Relaxed point defects in YCu5 (P6/mmm)

Each is one defect in a periodic cell, named by the atoms that it adds and removes. Nearby atoms may have rearranged, and its site needn't be the most stable one. Unless it was free, the lattice is the bulk crystal's, which may come from another functional.

One interstitial H atom (Cu10HY2), relaxed in r2SCAN with the lattice free:
13
Lattice="-2.5064 -4.3604 0 -5.0127 0 0 0 0 -8.076" pbc="T T T"
Cu -2.459 -1.417 -8.054
Cu -4.966 -2.899 -8.047
Y -4.966 -0.012 -8.011
H -2.459 -3.403 -6.01
Cu -6.213 -2.197 -6.01
Cu -3.719 -2.197 -6.01
Cu -2.459 -0.017 -6.01
Cu -4.966 -2.899 -3.972
Cu -2.459 -1.417 -3.966
Y -4.966 -0.012 -4.009
Cu -4.966 -4.334 -1.972
Cu -6.223 -2.164 -1.972
Cu -3.709 -2.164 -1.972
